Relaxed structures: GaAs0.9375P0.0625/Al0.5Ga0.5As on GaAs(001)

Each layer is strained to the substrate's lattice, and an alloy is one quasirandom cell.

A superlattice of the two layers (Al12As47Ga36P), relaxed in r2SCAN:
96
Lattice="7.9917 0 0 0 7.9917 0 0 0 33.8662" pbc="T T T"
Ga 3.997 0 0.695
Ga 7.99 0.001 0.695
Ga 3.997 3.997 0.697
Ga 7.99 3.995 0.694
As 1.996 0.001 2.106
As 5.995 0.002 2.108
As 1.996 3.995 2.107
As 5.995 3.994 2.108
Ga 1.994 1.998 3.521
Ga 5.997 1.998 3.522
Ga 1.996 5.994 3.516
Ga 5.995 5.994 3.515
As 0 1.998 4.944
As 3.996 1.998 4.925
As 0 5.994 4.927
As 3.996 5.994 4.922
Ga 3.996 -0.001 6.332
Ga 0 4.006 6.349
Ga 3.996 3.996 6.333
Ga 0 7.982 6.349
As 2.007 4.005 7.751
As 5.985 4.005 7.751
As 2.007 7.983 7.751
As 5.985 7.983 7.751
Ga 2.002 1.998 9.143
Ga 5.991 1.998 9.143
Ga 2.046 5.994 9.18
Ga 5.947 5.994 9.18
As 0 1.998 10.547
As 0 5.994 10.544
P 3.996 5.994 10.548
As 3.996 1.997 10.551
Ga 3.996 4.043 11.914
Ga 3.996 7.945 11.916
Ga 0 3.999 11.952
Ga 0 7.989 11.952
As 2.008 4.005 13.344
As 5.984 4.005 13.344
As 2.007 7.983 13.346
As 5.985 7.983 13.346
Ga 2.009 2 14.749
Ga 5.983 2 14.748
Ga 1.998 5.992 14.764
Ga 5.995 5.992 14.764
As 3.997 1.999 16.174
As 7.991 1.996 16.154
As 0 5.996 16.174
As 3.996 5.994 16.175
Al 0.002 0.004 17.579
Ga 3.997 -0.001 17.586
Ga 0 3.993 17.575
Ga 3.996 3.997 17.585
As 1.995 0.002 18.999
As 5.998 0.006 18.997
As 1.996 3.993 18.998
As 5.996 3.99 18.997
Al 1.999 1.999 20.412
Al 5.993 1.998 20.418
Al 1.997 5.993 20.405
Ga 5.993 5.992 20.406
As 0.001 1.997 21.829
As 3.995 1.995 21.828
As 0.002 5.995 21.826
As 3.994 5.997 21.823
Al 0 3.998 23.238
Ga 3.998 3.999 23.241
Al -0.001 7.99 23.244
Al 3.997 7.99 23.246
As 1.998 0.001 24.656
As 5.994 0 24.656
As 1.997 3.994 24.654
As 5.996 3.995 24.655
Al 1.999 1.999 26.071
Ga 5.992 2 26.076
Ga 1.999 5.991 26.071
Ga 5.992 5.992 26.072
As 0.002 1.997 27.485
As 3.994 1.998 27.488
As 0 5.995 27.486
As 3.996 5.994 27.487
Al 7.99 0 28.9
Ga 3.998 3.998 28.902
Ga 7.99 3.997 28.898
Ga 3.998 7.99 28.903
As 1.994 0.001 30.316
As 5.996 0.001 30.319
As 1.997 3.995 30.318
As 5.994 3.994 30.32
Al 1.999 1.997 31.731
Al 5.99 1.996 31.737
Al 1.996 5.995 31.724
Ga 5.994 5.993 31.733
As 0 1.998 33.14
As 3.994 2 33.144
As 0.002 5.994 33.144
As 3.992 5.993 33.144
